Relaxed structures from a DFT study of these cases:
- a regular Si-Si bond with added H and Cl near the interface of SiO2 on Si(001) (model 2)
- a regular Si-Si bond near the interface of SiO2 on Si(001) (model 2)

They can include metastable forms and reference structures, such as a clean host or a free molecule. Learned potentials proposed many of the starting structures, and made any amorphous part.

A periodic cell (ClH7O84Si167), relaxed in r2SCAN:
259
Lattice="12.1738 0 0 0 12.1738 0 0.0833 -0.0539 29.9199" pbc="T T T"
H 12.113 8.179 0.058
Si 9.062 6.95 0.206
Si 7.03 10.75 0.539
Si 4.104 5.239 0.665
O 7.843 7.935 0.653
Si 0.931 0.411 0.817
O 8.592 5.577 0.924
H 3.522 1.23 1.097
Si 10.057 3.008 1.084
O 3.84 6.788 1.053
Si 11.155 7.754 1.092
O 2.036 11.418 1.138
Si 4.907 1.757 1.21
Si 0.021 4.095 1.218
Si 10.905 11.645 1.254
Si 7.306 8.84 1.932
O 2.97 9.092 1.881
Si 6.136 0.051 2.208
Si 8.723 4.586 2.224
Si 1.124 2.332 2.301
Si 4.728 3.751 2.37
Si 3.524 7.641 2.41
Si 2.501 10.558 2.45
Si 9.909 1.149 2.475
Si 12.041 6.063 2.463
Si 10.98 9.655 2.461
Si 6.729 4.267 3.532
Si 5.574 7.993 3.497
Si 7.915 0.661 3.63
Si 9.018 9.185 3.615
Si 4.341 11.491 3.61
Si 2.947 2.998 3.681
Si 1.781 6.667 3.704
Si 10.258 5.451 3.817
Si 0.622 10.217 3.823
Si 11.633 1.807 3.872
Si 6.114 6.121 4.893
Si 3.663 1.154 4.975
Si 7.293 2.473 4.991
Si 9.619 7.344 5.037
Si 4.921 9.704 5.008
Si 8.471 10.991 5.008
Si 2.374 4.829 5.052
Si 0.032 12.098 5.125
Si 10.953 3.647 5.156
Si 1.201 8.422 5.163
Si 4.274 5.473 6.306
Si 1.878 0.552 6.416
Si 5.471 1.822 6.351
Si 9.095 3.026 6.429
Si 7.84 6.699 6.403
Si 11.478 7.88 6.426
Si 3.082 9.083 6.395
Si 6.686 10.35 6.396
Si 10.313 11.537 6.393
Si 0.596 4.258 6.486
Si 6.079 -0.002 7.734
Si 4.86 3.653 7.715
Si 3.657 7.264 7.742
Si 9.723 1.183 7.765
Si 1.225 2.382 7.772
Si 8.481 4.867 7.764
Si 12.116 6.08 7.811
Si 7.261 8.527 7.768
Si 10.903 9.724 7.767
Si 2.46 10.904 7.769
Si 7.907 0.558 9.11
Si 11.563 1.766 9.134
Si 3.039 3.031 9.11
Si 6.669 4.238 9.123
Si 1.802 6.712 9.112
Si 5.444 7.908 9.126
Si 9.088 9.115 9.132
Si 0.579 10.334 9.094
Si 4.274 11.551 9.11
Si 10.298 5.454 9.158
Si 7.274 2.366 10.448
Si 2.4 4.869 10.448
Si 3.641 1.184 10.469
Si 10.926 3.597 10.475
Si 6.075 6.09 10.47
Si 9.7 7.308 10.495
Si 1.167 8.541 10.477
Si 4.86 9.745 10.493
Si 8.518 10.933 10.516
Si 12.166 12.112 10.527
Si 5.467 1.747 11.828
Si 9.096 2.93 11.804
Si 0.571 4.27 11.816
Si 4.237 5.472 11.79
Si 2.98 9.212 11.806
Si 1.837 0.573 11.867
Si 7.885 6.71 11.853
Si 11.511 7.938 11.863
Si 6.694 10.331 11.867
Si 10.349 11.48 11.925
Si 3.568 7.349 13.047
Si 1.226 2.446 13.139
Si 4.863 3.607 13.107
Si 8.448 4.782 13.068
Si 9.719 1.144 13.242
Si 12.049 6.084 13.172
Si 7.333 8.552 13.261
Si 2.429 10.958 13.33
Si 6.037 12.111 13.261
Si 10.948 9.673 13.389
Si 1.761 6.752 14.391
Si 5.366 7.969 14.392
Si 11.598 1.849 14.497
Si 3.081 3.01 14.473
Si 6.668 4.202 14.466
Si 10.183 5.381 14.474
Si 7.872 0.507 14.604
Si 4.274 11.494 14.748
Si 9.116 9.092 14.824
Si 0.613 10.377 14.76
Si 2.522 4.953 15.638
Si 6.036 6.138 15.626
Si 7.394 2.439 15.844
Si 10.955 3.651 15.865
Si 9.087 6.902 15.919
Si 12.175 0.166 16.017
Si 3.681 1.277 15.962
Si 1.432 8.486 15.977
O 7.454 6.816 16.137
H 10.977 7.231 16.118
Si 4.955 9.575 16.096
Si 8.522 10.991 16.176
Si 0.676 4.493 16.979
Si 4.128 6.003 17.025
Si 10.132 0.289 17.234
Si 5.578 1.99 17.201
Si 9.333 2.567 17.21
Si 12 7.392 17.212
Si 3.377 8.272 17.301
Si 1.824 0.889 17.356
Si 6.808 9.972 17.54
O 0.364 5.949 17.722
Cl 9.412 5.906 17.768
O 5.315 3.342 18.068
H 2.201 11.918 18.224
O 6.066 0.882 18.28
Si 1.486 2.97 18.521
O 11.306 8.124 18.453
O 9.068 3.139 18.74
Si 4.268 4.395 18.709
O 3.085 8.577 18.896
Si 6.075 11.621 19.01
O 2.907 3.58 19.076
O 10.032 10.238 19.124
Si 7.272 8.45 19.407
Si 10.573 11.731 19.398
O 6.336 7.103 19.467
Si 10.308 8.725 19.557
O 4.594 11.394 19.64
O 8.844 8.05 19.657
O 0.461 2.909 19.779
O 12.142 11.779 19.856
O 4.899 4.956 20.087
O 7.163 11.668 20.215
Si 8.9 3.127 20.349
Si 3.021 8.362 20.503
Si 5.442 6.376 20.63
H 6.838 9.236 20.584
O 9.724 0.09 20.675
O 2.4 0.072 20.832
O 7.906 1.932 20.777
O 1.533 7.904 20.94
O 11.123 8.743 20.939
O 10.344 2.893 21.032
O 8.25 4.47 20.991
O 4.16 7.31 20.983
Si 3.719 11.303 20.991
Si 8.182 0.375 21.098
Si 0.821 -0.021 21.196
Si 11.934 2.771 21.221
O 3.287 9.771 21.231
Si 0.113 7.94 21.718
O 0.242 1.351 21.822
O 11.753 6.42 21.801
O 6.36 6.026 21.924
O 4.627 11.742 22.245
O 0.194 3.903 22.269
Si 7.355 4.8 22.315
O 0.694 11.002 22.296
H 8 0.074 22.519
O 6.547 3.466 22.771
Si 12.044 5.324 22.94
O 0.195 8.651 23.181
O 8.269 5.221 23.591
Si 0.088 10.226 23.559
O 1.175 5.825 23.73
Si 4.634 0.026 23.791
O 4.975 1.596 23.788
O 10.738 10.743 23.777
O 10.837 5.312 23.997
Si 6.126 2.665 24.112
O 3.172 11.916 24.423
Si 9.457 4.792 24.611
O 9.596 3.178 24.728
O 5.745 11.421 24.653
O 7.369 1.868 24.799
O 8.236 10.632 24.778
O 0.982 10.523 24.883
O 3.256 5.204 25.018
O 5.617 6.359 24.96
O 6.335 8.889 24.951
Si 9.757 11.095 25.017
O 5.523 3.746 25.141
O 9.692 0.538 25.217
Si 1.673 5.407 25.194
Si 8.866 1.919 25.427
Si 6.755 10.395 25.358
Si 4.76 5.104 25.517
Si 2.41 10.991 25.5
O 0.986 3.98 25.595
Si 6.064 7.609 25.881
O 3.324 9.712 25.886
O 9.229 5.455 26.075
O 1.311 6.615 26.216
O 10.344 10.184 26.215
O 2.919 2.466 26.573
O 7.403 7.25 26.712
O 0.462 1.558 26.812
Si 1.38 2.918 26.763
O 4.879 7.92 26.936
O 2.175 11.768 26.895
O 8.781 2.229 27.01
O 6.7 10.532 26.991
O 4.737 5.184 27.134
H 3.629 2.676 27.19
Si 8.295 6.026 27.269
Si 3.748 9.005 27.29
O 12.041 8.505 27.5
Si 1.115 7.434 27.601
Si 11.15 9.877 27.57
Si 0.918 0.239 27.673
O 7.315 4.822 27.761
O 2.448 8.302 27.941
O 12.027 11.212 27.857
O 5.438 2.929 28.081
O 1.121 3.708 28.134
Si 5.781 4.52 28.16
O 5.524 0.301 28.253
O 4.432 10.067 28.318
Si 5.85 10.874 28.357
O 9.283 0.15 28.485
Si 8.883 1.721 28.525
O 9.164 6.592 28.519
O 0.939 6.289 28.752
O 10.015 9.788 28.75
Si 5.872 1.681 29.036
O 1.276 0.757 29.17
O 7.465 1.831 29.291
Si 1.315 4.787 29.299
O 9.888 2.644 29.391
O 5.501 5.127 29.624
Si 9.396 11.092 29.574
O 2.89 4.697 29.739

A periodic cell (ClH7O84Si167), relaxed in r2SCAN:
259
Lattice="12.1738 0 0 0 12.1738 0 0.0833 -0.0539 29.9199" pbc="T T T"
H 12.112 8.183 0.053
Si 9.059 6.955 0.205
Si 7.027 10.753 0.54
Si 4.101 5.247 0.667
O 7.841 7.939 0.656
Si 0.926 0.417 0.823
O 8.59 5.581 0.923
H 3.514 1.235 1.11
Si 10.05 3.015 1.083
O 3.851 6.798 1.054
Si 11.153 7.759 1.088
O 2.033 11.426 1.139
Si 4.9 1.761 1.214
Si 0.015 4.1 1.213
Si 10.901 11.65 1.259
Si 7.305 8.845 1.936
O 2.973 9.1 1.878
Si 6.134 0.055 2.209
Si 8.721 4.594 2.225
Si 1.12 2.34 2.3
Si 4.725 3.758 2.369
Si 3.527 7.651 2.409
Si 2.5 10.564 2.449
Si 9.902 1.156 2.473
Si 12.041 6.07 2.458
Si 10.979 9.658 2.461
Si 6.726 4.275 3.532
Si 5.574 8.001 3.503
Si 7.913 0.666 3.632
Si 9.017 9.19 3.617
Si 4.339 11.496 3.611
Si 2.945 3.006 3.679
Si 1.783 6.675 3.698
Si 10.258 5.461 3.814
Si 0.623 10.222 3.821
Si 11.626 1.818 3.868
Si 6.113 6.126 4.896
Si 3.661 1.162 4.972
Si 7.291 2.48 4.989
Si 2.376 4.838 5.047
Si 9.621 7.35 5.039
Si 4.923 9.714 5.014
Si 8.472 10.996 5.012
Si 0.028 12.108 5.115
Si 10.953 3.659 5.153
Si 1.205 8.427 5.161
Si 5.468 1.829 6.348
Si 4.274 5.472 6.309
Si 1.869 0.565 6.404
Si 9.094 3.037 6.422
Si 7.84 6.706 6.404
Si 11.483 7.886 6.425
Si 3.086 9.088 6.396
Si 6.686 10.363 6.405
Si 10.317 11.541 6.391
Si 0.599 4.271 6.479
Si 6.078 0.016 7.742
Si 4.859 3.65 7.723
Si 3.661 7.264 7.741
Si 9.727 1.194 7.751
Si 1.23 2.398 7.763
Si 8.481 4.873 7.765
Si 12.121 6.087 7.811
Si 7.261 8.534 7.77
Si 10.914 9.728 7.768
Si 2.45 10.918 7.753
Si 7.916 0.591 9.105
Si 11.568 1.78 9.113
Si 3.038 3.027 9.121
Si 6.67 4.242 9.127
Si 1.81 6.709 9.115
Si 5.444 7.909 9.129
Si 9.093 9.126 9.124
Si 0.593 10.33 9.099
Si 4.251 11.574 9.096
Si 10.302 5.457 9.153
Si 3.635 1.184 10.496
Si 7.298 2.393 10.471
Si 10.931 3.597 10.468
Si 2.411 4.869 10.457
Si 6.075 6.088 10.479
Si 9.703 7.315 10.482
Si 1.187 8.53 10.49
Si 4.814 9.758 10.456
Si 8.515 10.957 10.489
Si 12.181 12.132 10.498
Si 5.481 1.765 11.831
Si 9.119 2.981 11.846
Si 0.579 4.243 11.804
Si 4.241 5.471 11.813
Si 7.893 6.722 11.846
Si 11.517 7.927 11.849
Si 2.997 9.181 11.848
Si 6.637 10.383 11.777
Si 1.827 0.536 11.896
Si 10.359 11.531 11.871
Si 1.239 2.427 13.149
Si 4.915 3.624 13.125
Si 8.523 4.856 13.142
Si 12.076 6.061 13.149
Si 3.611 7.329 13.12
Si 7.244 8.611 13.132
Si 9.737 1.161 13.244
Si 6.014 12.109 13.242
Si 10.941 9.721 13.293
Si 2.389 10.895 13.383
Si 1.762 6.682 14.397
Si 11.614 1.856 14.527
Si 3.13 2.958 14.455
Si 6.719 4.26 14.497
Si 5.434 7.954 14.458
Si 7.858 0.515 14.566
Si 10.277 5.47 14.583
Si 9.007 9.242 14.557
Si 4.262 11.464 14.748
Si 0.531 10.268 14.809
Si 2.622 4.9 15.607
Si 9.173 7.241 15.746
Si 7.42 2.444 15.797
Si 6.226 6.187 15.751
Si 11.026 3.671 15.948
Si 12.163 0.118 16.018
Si 3.705 1.24 15.975
Si 1.08 8.222 16.044
Si 4.837 9.531 16.116
Si 8.461 10.985 16.125
O 7.706 6.731 16.345
H 9.986 7.82 16.864
Si 0.871 4.367 17.02
Si 4.191 5.985 17.023
Si 10.104 0.25 17.216
Si 5.631 1.977 17.182
Si 9.331 2.536 17.196
Si 3.179 8.173 17.295
Si 1.856 0.751 17.365
Si 6.751 9.934 17.529
Si 11.852 6.928 17.639
O 0.818 5.797 17.917
O 5.419 3.341 18.046
Cl 10.222 5.601 18.114
H 2.249 11.722 18.147
O 6.133 0.862 18.249
Si 1.607 2.812 18.545
O 8.916 3.081 18.704
Si 4.329 4.35 18.695
O 11.608 7.946 18.855
O 2.977 8.499 18.897
O 10.228 10.125 19.006
Si 6.068 11.61 18.998
O 3.03 3.442 19.07
Si 7.348 8.416 19.375
Si 10.6 11.658 19.36
O 6.365 7.104 19.471
O 8.932 7.984 19.537
Si 10.398 8.669 19.65
O 4.574 11.451 19.618
O 0.582 2.853 19.801
O 12.155 11.795 19.85
O 4.933 4.943 20.072
O 7.132 11.627 20.221
Si 8.885 3.069 20.323
Si 2.986 8.34 20.512
Si 5.452 6.372 20.618
H 7.02 9.204 20.582
O 9.706 12.094 20.642
O 2.391 0.071 20.846
O 7.954 1.854 20.832
O 10.378 2.828 20.877
O 8.262 4.41 20.996
O 4.149 7.288 20.957
O 1.509 7.945 21.042
Si 3.716 11.308 20.976
Si 8.193 0.283 21.104
O 11.033 8.814 21.123
Si 0.812 -0.028 21.21
Si 11.95 2.746 21.188
O 3.318 9.765 21.18
O 0.224 1.337 21.847
O 11.716 6.457 21.836
Si 0.081 7.979 21.81
O 6.376 6.016 21.907
O 0.124 3.911 22.23
O 4.621 11.727 22.241
Si 7.358 4.779 22.305
O 0.688 10.982 22.301
H 8.024 -0.04 22.521
O 6.535 3.458 22.764
Si 12.019 5.323 22.935
O 0.196 8.661 23.284
O 8.27 5.21 23.58
Si 0.08 10.251 23.596
O 1.17 5.794 23.709
Si 4.63 0.022 23.783
O 4.968 1.592 23.773
O 10.732 10.777 23.79
O 10.834 5.306 24.016
Si 6.114 2.661 24.107
O 3.171 11.926 24.427
Si 9.447 4.789 24.615
O 5.74 11.419 24.648
O 9.583 3.177 24.737
O 7.354 1.866 24.798
O 8.229 10.63 24.785
O 6.327 8.887 24.949
O 0.967 10.584 24.914
O 3.247 5.211 25.015
O 5.613 6.354 24.958
Si 9.745 11.104 25.03
O 5.508 3.742 25.134
O 9.673 0.544 25.241
Si 1.662 5.403 25.183
Si 8.846 1.923 25.438
Si 6.746 10.393 25.359
Si 4.75 5.101 25.515
Si 2.411 11.016 25.516
O 0.976 3.978 25.593
Si 6.053 7.607 25.878
O 3.312 9.723 25.889
O 9.211 5.459 26.074
O 1.292 6.615 26.197
O 10.335 10.188 26.222
O 2.923 2.481 26.546
O 7.388 7.253 26.718
O 0.463 1.558 26.813
Si 1.382 2.917 26.758
O 4.862 7.917 26.925
O 2.195 11.789 26.918
O 8.753 2.238 27.018
O 6.687 10.531 26.991
O 4.729 5.179 27.132
H 3.627 2.647 27.183
Si 8.283 6.028 27.271
Si 3.736 9.004 27.287
O 12.03 8.503 27.494
Si 1.102 7.43 27.587
Si 11.148 9.88 27.572
Si 0.919 0.243 27.681
O 7.307 4.821 27.763
O 2.435 8.296 27.931
O 12.036 11.209 27.856
O 5.434 2.924 28.082
O 1.136 3.702 28.134
Si 5.773 4.517 28.158
O 5.51 0.298 28.258
O 4.423 10.058 28.322
Si 5.839 10.87 28.36
O 9.284 0.158 28.488
Si 8.87 1.725 28.53
O 9.155 6.596 28.518
O 0.925 6.284 28.736
O 10.016 9.795 28.756
Si 5.862 1.678 29.04
O 1.265 0.768 29.178
O 7.455 1.82 29.302
Si 1.31 4.788 29.294
O 9.873 2.656 29.391
O 5.494 5.126 29.621
Si 9.395 11.098 29.576
O 2.881 4.713 29.747

A periodic cell (ClH7O84Si167), relaxed in r2SCAN:
259
Lattice="12.1738 0 0 0 12.1738 0 0.0833 -0.0539 29.9199" pbc="T T T"
H 12.114 8.182 0.06
Si 9.067 6.953 0.206
Si 7.024 10.751 0.534
Si 4.106 5.242 0.666
O 7.845 7.934 0.657
Si 0.936 0.406 0.801
O 8.6 5.575 0.918
H 3.524 1.234 1.093
Si 10.062 3.01 1.088
O 3.835 6.788 1.057
Si 11.157 7.756 1.096
O 2.038 11.416 1.14
Si 4.909 1.762 1.21
Si 0.026 4.1 1.223
Si 10.905 11.644 1.243
Si 7.305 8.842 1.932
O 2.97 9.093 1.887
Si 6.136 0.053 2.208
Si 8.725 4.589 2.222
Si 1.128 2.329 2.293
Si 4.728 3.753 2.372
Si 3.524 7.642 2.415
Si 9.913 1.146 2.472
Si 12.043 6.067 2.468
Si 10.981 9.659 2.46
Si 2.501 10.559 2.454
Si 6.73 4.27 3.532
Si 5.575 7.995 3.501
Si 7.918 0.662 3.628
Si 9.018 9.189 3.614
Si 4.342 11.493 3.612
Si 2.947 2.998 3.68
Si 1.782 6.669 3.71
Si 10.258 5.454 3.819
Si 0.622 10.22 3.826
Si 11.638 1.804 3.869
Si 6.114 6.122 4.896
Si 3.664 1.157 4.978
Si 7.295 2.474 4.99
Si 9.619 7.347 5.039
Si 4.922 9.707 5.013
Si 8.471 10.993 5.01
Si 2.374 4.828 5.055
Si 0.034 12.1 5.129
Si 10.954 3.646 5.154
Si 1.201 8.424 5.167
Si 4.274 5.473 6.309
Si 1.879 0.553 6.42
Si 5.473 1.824 6.353
Si 9.097 3.027 6.429
Si 7.84 6.701 6.406
Si 11.477 7.882 6.429
Si 3.083 9.085 6.399
Si 6.687 10.354 6.402
Si 10.312 11.54 6.396
Si 0.596 4.257 6.487
Si 6.081 0.003 7.741
Si 4.861 3.653 7.719
Si 3.657 7.265 7.746
Si 9.72 1.185 7.77
Si 1.224 2.382 7.776
Si 8.483 4.868 7.766
Si 12.116 6.08 7.812
Si 7.261 8.528 7.771
Si 10.902 9.727 7.769
Si 2.462 10.905 7.775
Si 7.907 0.566 9.122
Si 11.56 1.767 9.139
Si 3.04 3.029 9.113
Si 6.671 4.24 9.127
Si 1.802 6.711 9.115
Si 5.444 7.909 9.132
Si 9.088 9.117 9.134
Si 0.577 10.337 9.097
Si 4.278 11.552 9.118
Si 10.299 5.455 9.161
Si 3.64 1.184 10.476
Si 7.274 2.377 10.465
Si 10.924 3.597 10.48
Si 2.4 4.867 10.451
Si 6.076 6.09 10.475
Si 9.702 7.311 10.496
Si 1.165 8.542 10.478
Si 4.863 9.744 10.502
Si 8.516 10.934 10.52
Si 12.164 12.113 10.532
Si 5.462 1.752 11.838
Si 9.098 2.943 11.825
Si 0.57 4.264 11.819
Si 4.235 5.471 11.793
Si 2.975 9.214 11.808
Si 1.836 0.571 11.874
Si 7.889 6.715 11.855
Si 11.511 7.938 11.867
Si 6.698 10.329 11.879
Si 10.345 11.479 11.927
Si 3.562 7.349 13.043
Si 1.228 2.443 13.149
Si 4.855 3.611 13.122
Si 8.462 4.807 13.092
Si 9.714 1.141 13.245
Si 12.056 6.082 13.17
Si 7.344 8.547 13.273
Si 2.421 10.954 13.338
Si 6.034 12.113 13.267
Si 10.951 9.676 13.393
Si 1.762 6.738 14.39
Si 5.359 7.971 14.383
Si 11.596 1.834 14.495
Si 3.073 3.017 14.498
Si 6.669 4.207 14.47
Si 10.212 5.396 14.506
Si 7.867 0.506 14.613
Si 4.266 11.499 14.749
Si 9.138 9.09 14.846
Si 0.609 10.366 14.773
Si 6.004 6.136 15.623
Si 2.494 4.957 15.67
Si 7.39 2.444 15.848
Si 10.943 3.624 15.862
Si 9.045 6.894 15.93
Si 12.169 0.156 16.021
Si 3.676 1.275 15.977
Si 1.372 8.439 15.964
O 7.42 6.838 16.12
Si 4.941 9.576 16.083
Si 8.515 10.983 16.18
Si 0.622 4.505 16.993
Si 4.111 6.007 17.044
Si 10.125 0.269 17.238
Si 5.579 1.996 17.208
Si 9.328 2.548 17.217
Si 3.374 8.286 17.311
Si 1.81 0.895 17.361
Si 6.787 9.968 17.531
Cl 9.37 5.838 17.718
O 0.203 5.921 17.725
Si 0.206 7.545 17.751
O 10.902 8.189 18.023
O 5.302 3.334 18.093
H 2.187 11.927 18.233
O 6.118 0.888 18.264
Si 1.461 2.98 18.526
Si 4.254 4.393 18.724
O 9.083 3.114 18.753
H 0.969 7.901 18.935
O 3.214 8.608 18.932
Si 6.091 11.631 19.003
O 2.885 3.586 19.074
O 9.943 10.253 19.226
O 6.318 7.054 19.434
Si 7.214 8.427 19.386
Si 10.226 8.695 19.408
Si 10.551 11.73 19.411
O 4.603 11.453 19.63
O 8.779 8.027 19.654
O 0.456 2.901 19.8
O 12.132 11.762 19.834
O 4.866 4.948 20.115
O 7.185 11.66 20.206
Si 8.906 3.117 20.361
Si 3.109 8.389 20.544
Si 5.457 6.357 20.639
O 11.26 8.556 20.625
H 6.749 9.207 20.557
O 9.736 0.144 20.685
O 2.392 0.071 20.819
O 7.893 1.936 20.793
O 8.258 4.463 20.995
O 4.231 7.334 21.038
Si 3.74 11.347 20.986
Si 8.182 0.38 21.103
O 10.344 2.899 21.06
O 1.656 7.901 21.058
Si 11.933 2.75 21.243
Si 0.813 12.132 21.174
O 3.362 9.808 21.256
Si 0.145 7.88 21.631
O 11.821 6.35 21.747
O 0.226 1.315 21.82
O 6.384 6.015 21.923
O 0.683 10.958 22.249
O 4.644 11.832 22.227
O 0.212 3.853 22.315
Si 7.366 4.785 22.323
H 7.997 0.062 22.52
O 6.546 3.459 22.781
Si 12.068 5.298 22.938
O 12.209 8.631 23.072
Si 12.223 10.194 23.505
O 8.273 5.21 23.601
O 1.185 5.819 23.738
Si 4.624 0.047 23.791
O 10.727 10.769 23.758
O 4.957 1.618 23.852
O 10.841 5.325 23.973
Si 6.132 2.674 24.135
O 3.154 11.889 24.385
Si 9.473 4.796 24.61
O 5.732 11.424 24.641
O 9.618 3.184 24.736
O 7.382 1.874 24.804
O 0.985 10.433 24.813
O 8.231 10.657 24.774
O 6.343 8.901 24.949
O 3.264 5.192 25.032
O 5.611 6.38 24.96
Si 9.756 11.106 25.011
O 9.704 0.546 25.229
O 5.553 3.77 25.162
Si 1.681 5.403 25.203
Si 8.879 1.929 25.434
Si 6.751 10.411 25.352
Si 4.771 5.119 25.527
Si 2.389 10.951 25.451
O 0.993 3.978 25.605
Si 6.072 7.624 25.882
O 3.325 9.695 25.863
O 9.247 5.464 26.075
O 1.316 6.615 26.219
O 10.348 10.175 26.193
O 2.909 2.436 26.612
O 7.416 7.257 26.702
O 0.451 1.559 26.814
Si 1.375 2.914 26.776
O 2.128 11.738 26.835
O 4.897 7.94 26.947
O 8.789 2.242 27.015
O 6.696 10.55 26.984
O 4.747 5.206 27.144
H 3.629 2.708 27.191
Si 8.308 6.035 27.265
Si 3.749 9.014 27.28
O 12.04 8.506 27.499
Si 1.118 7.439 27.602
Si 11.14 9.873 27.559
Si 0.908 0.228 27.653
O 7.325 4.835 27.763
O 2.45 8.31 27.935
O 12.004 11.214 27.853
O 5.445 2.946 28.084
O 1.109 3.711 28.143
Si 5.792 4.536 28.166
O 5.528 0.319 28.25
O 4.417 10.095 28.299
Si 5.842 10.889 28.35
O 9.274 0.153 28.483
Si 8.885 1.727 28.528
O 9.173 6.603 28.517
O 9.998 9.787 28.734
O 0.946 6.295 28.755
Si 5.876 1.696 29.036
O 1.295 0.731 29.15
O 7.469 1.845 29.294
Si 1.318 4.792 29.303
O 9.897 2.643 29.395
O 5.51 5.138 29.632
Si 9.389 11.091 29.566
O 2.896 4.698 29.733
